Relaxed structures from a DFT study of C on Ge's site in Ge4Se3S (P-1)

They can include metastable forms and reference structures, such as a clean host or a free molecule. Learned potentials proposed many of the starting structures, and made any amorphous part.

A periodic cell (CGe31S8Se24, charge +1, net moment 1 μB), relaxed in DD-RSH-CAM:
64
Lattice="-11.7588 0.0165 -0.0215 3.5389 -2.9523 -10.8487 -3.7098 -11.5476 0.0072" pbc="T T T"
Ge -5.906 -13.371 -9.625
Ge -6.965 -7.688 -9.597
Ge -1.085 -7.614 -9.613
Ge -3.481 -10.517 -9.492
Ge -4.497 -4.805 -9.494
Ge -9.242 -10.733 -9.431
Ge 1.544 -4.857 -9.419
Se -8.382 -13.801 -9.283
Se -9.475 -8.161 -9.269
Se -7.032 -5.133 -9.3
Se -1.038 -5.082 -9.255
Se -6.01 -10.847 -9.248
Se -3.593 -7.989 -9.247
Se -2.139 -13.757 -9.079
Se -0.102 -11.297 -9.094
C -12.142 -13.118 -8.664
S -8.836 -10.945 -7.064
S -3.05 -10.868 -7.073
Se -6.548 -7.953 -7.068
Se -0.654 -8.005 -7.093
S -9.886 -5.244 -7.093
S -4.036 -5.117 -7.123
Se -7.647 -2.203 -7.056
Se -1.762 -2.196 -7.109
Ge -8.74 -13.333 -6.778
Ge -9.875 -7.662 -6.768
Ge -7.525 -4.849 -6.821
Ge -1.656 -4.739 -6.772
Ge -6.453 -10.498 -6.73
Ge -4.017 -7.519 -6.736
Ge -3.03 -13.232 -6.554
Ge -0.704 -10.489 -6.607
Ge -10.243 -9.739 -4.15
Ge -4.374 -9.713 -4.159
Ge -7.912 -6.935 -4.172
Ge -11.304 -3.959 -4.159
Ge -2.035 -6.934 -4.147
Ge -5.442 -3.953 -4.137
Ge -3.123 -1.177 -4.143
Ge -9.007 -1.143 -4.112
Se -10.182 -12.285 -3.859
Se -4.303 -12.279 -3.891
Se -11.264 -6.505 -3.877
Se -5.385 -6.503 -3.879
S -7.858 -9.343 -3.84
S -1.98 -9.345 -3.828
S -8.93 -3.555 -3.808
S -3.053 -3.581 -3.804
Se -10.763 -9.36 -1.662
Se -4.876 -9.382 -1.67
Se -8.35 -6.458 -1.67
Se -11.842 -3.588 -1.678
Se -3.534 -0.673 -1.658
Se -2.485 -6.469 -1.644
Se -5.947 -3.602 -1.634
Se -9.436 -0.667 -1.644
Ge -13.295 -9.666 -1.468
Ge -7.395 -9.681 -1.475
Ge -4.982 -6.859 -1.381
Ge -10.853 -6.825 -1.372
Ge -8.482 -3.921 -1.434
Ge -2.608 -3.93 -1.434
Ge -6.033 -1.068 -1.35
Ge -0.187 -1.075 -1.372
